Relaxed crystal structures

Fe3B2 (P4/mbm), relaxed in revTPSS:
{"group": "P4/mbm", "cell": {"a": 5.455, "c": 2.854}, "sites": [["Fe", "2a", 0, 0, 0], ["Fe", "4h", 0.1726, 0.6726, 0.5], ["B", "4g", 0.3815, 0.8815, 0]]}
